Relaxed structures from a DFT study of GaN (P63mc); wurtzite structure, in uniaxial strain normal to (0001)

They can include metastable forms, forms that only their symmetry keeps from distorting, and reference structures, such as a clean host or a free molecule. Many lattices were held, and may come from another functional.

The crystal (GaN), relaxed in r2SCAN with its uniaxial tensile strain held at 1.2% and no other strain:
{"group": "P6_3mc", "cell": {"a": 3.187, "c": 5.254}, "sites": [["Ga", "2b", "1/3", "2/3", 0.0011], ["N", "2b", "1/3", "2/3", 0.3759]]}

The crystal (GaN), relaxed in r2SCAN with its uniaxial tensile strain held at 3% and no other strain:
{"group": "P6_3mc", "cell": {"a": 3.187, "c": 5.348}, "sites": [["Ga", "2b", "1/3", "2/3", 0.002], ["N", "2b", "1/3", "2/3", 0.375]]}

The crystal (GaN), relaxed in r2SCAN with its uniaxial tensile strain held at 6% and no other strain:
{"group": "P6_3mc", "cell": {"a": 3.187, "c": 5.503}, "sites": [["Ga", "2b", "1/3", "2/3", 0.0029], ["N", "2b", "1/3", "2/3", 0.3741]]}

The crystal (GaN), relaxed in r2SCAN with its uniaxial tensile strain held at 9% and no other strain:
{"group": "P6_3mc", "cell": {"a": 3.187, "c": 5.659}, "sites": [["Ga", "2b", "1/3", "2/3", 0.0027], ["N", "2b", "1/3", "2/3", 0.3743]]}

The crystal (GaN), relaxed in r2SCAN with its uniaxial tensile strain held at 12% and no other strain:
{"group": "P6_3mc", "cell": {"a": 3.187, "c": 5.815}, "sites": [["Ga", "2b", "1/3", "2/3", 0.0004], ["N", "2b", "1/3", "2/3", 0.3766]]}

The crystal (GaN), relaxed in r2SCAN with its uniaxial tensile strain held at 15% and no other strain:
{"group": "P6_3mc", "cell": {"a": 3.187, "c": 5.971}, "sites": [["Ga", "2b", "1/3", "2/3", 0.9946], ["N", "2b", "1/3", "2/3", 0.3824]]}

The crystal (GaN), relaxed in r2SCAN with its uniaxial tensile strain held at 12.96% and no other strain:
{"group": "P6_3mc", "cell": {"a": 3.187, "c": 5.865}, "sites": [["Ga", "2b", "1/3", "2/3", 0.9988], ["N", "2b", "1/3", "2/3", 0.3782]]}

The crystal (GaN), relaxed in PBEsol with its uniaxial tensile strain held at 1.2% and no other strain:
{"group": "P6_3mc", "cell": {"a": 3.186, "c": 5.252}, "sites": [["Ga", "2b", "1/3", "2/3", 0.0011], ["N", "2b", "1/3", "2/3", 0.3759]]}

The crystal (GaN), relaxed in PBEsol with its uniaxial tensile strain held at 3% and no other strain:
{"group": "P6_3mc", "cell": {"a": 3.186, "c": 5.346}, "sites": [["Ga", "2b", "1/3", "2/3", 0.0022], ["N", "2b", "1/3", "2/3", 0.3748]]}

The crystal (GaN), relaxed in PBEsol with its uniaxial tensile strain held at 6% and no other strain:
{"group": "P6_3mc", "cell": {"a": 3.186, "c": 5.501}, "sites": [["Ga", "2b", "1/3", "2/3", 0.0032], ["N", "2b", "1/3", "2/3", 0.3738]]}

The crystal (GaN), relaxed in PBEsol with its uniaxial tensile strain held at 9% and no other strain:
{"group": "P6_3mc", "cell": {"a": 3.186, "c": 5.657}, "sites": [["Ga", "2b", "1/3", "2/3", 0.0032], ["N", "2b", "1/3", "2/3", 0.3738]]}

The crystal (GaN), relaxed in PBEsol with its uniaxial tensile strain held at 12% and no other strain:
{"group": "P6_3mc", "cell": {"a": 3.186, "c": 5.813}, "sites": [["Ga", "2b", "1/3", "2/3", 0.0011], ["N", "2b", "1/3", "2/3", 0.3759]]}

The crystal (GaN), relaxed in PBEsol with its uniaxial tensile strain held at 15% and no other strain:
{"group": "P6_3mc", "cell": {"a": 3.186, "c": 5.968}, "sites": [["Ga", "2b", "1/3", "2/3", 0.9957], ["N", "2b", "1/3", "2/3", 0.3813]]}

The crystal (GaN), relaxed in PBEsol with its uniaxial tensile strain held at 18% and no other strain:
{"group": "P6_3mc", "cell": {"a": 3.186, "c": 6.124}, "sites": [["Ga", "2b", "1/3", "2/3", 0.9863], ["N", "2b", "1/3", "2/3", 0.3907]]}

The crystal (GaN), relaxed in PBEsol with its uniaxial tensile strain held at 13.26% and no other strain:
{"group": "P6_3mc", "cell": {"a": 3.186, "c": 5.878}, "sites": [["Ga", "2b", "1/3", "2/3", 0.999], ["N", "2b", "1/3", "2/3", 0.378]]}

The crystal (GaN), relaxed in RPBE with its uniaxial tensile strain held at 1.2% and no other strain:
{"group": "P6_3mc", "cell": {"a": 3.245, "c": 5.349}, "sites": [["Ga", "2b", "1/3", "2/3", 0.0009], ["N", "2b", "1/3", "2/3", 0.3761]]}

The crystal (GaN), relaxed in RPBE with its uniaxial tensile strain held at 3% and no other strain:
{"group": "P6_3mc", "cell": {"a": 3.245, "c": 5.444}, "sites": [["Ga", "2b", "1/3", "2/3", 0.0017], ["N", "2b", "1/3", "2/3", 0.3753]]}

The crystal (GaN), relaxed in RPBE with its uniaxial tensile strain held at 6% and no other strain:
{"group": "P6_3mc", "cell": {"a": 3.245, "c": 5.603}, "sites": [["Ga", "2b", "1/3", "2/3", 0.0023], ["N", "2b", "1/3", "2/3", 0.3747]]}

The crystal (GaN), relaxed in RPBE with its uniaxial tensile strain held at 9% and no other strain:
{"group": "P6_3mc", "cell": {"a": 3.245, "c": 5.761}, "sites": [["Ga", "2b", "1/3", "2/3", 0.0015], ["N", "2b", "1/3", "2/3", 0.3755]]}

The crystal (GaN), relaxed in RPBE with its uniaxial tensile strain held at 15% and no other strain:
{"group": "P6_3mc", "cell": {"a": 3.245, "c": 6.078}, "sites": [["Ga", "2b", "1/3", "2/3", 0.9908], ["N", "2b", "1/3", "2/3", 0.3862]]}

The crystal (GaN), relaxed in RPBE with its uniaxial tensile strain held at 13.5% and no other strain:
{"group": "P6_3mc", "cell": {"a": 3.245, "c": 5.999}, "sites": [["Ga", "2b", "1/3", "2/3", 0.9951], ["N", "2b", "1/3", "2/3", 0.3819]]}

The crystal (GaN), relaxed in RPBE with its uniaxial tensile strain held at 12% and no other strain:
{"group": "P6_3mc", "cell": {"a": 3.245, "c": 5.92}, "sites": [["Ga", "2b", "1/3", "2/3", 0.9978], ["N", "2b", "1/3", "2/3", 0.3792]]}
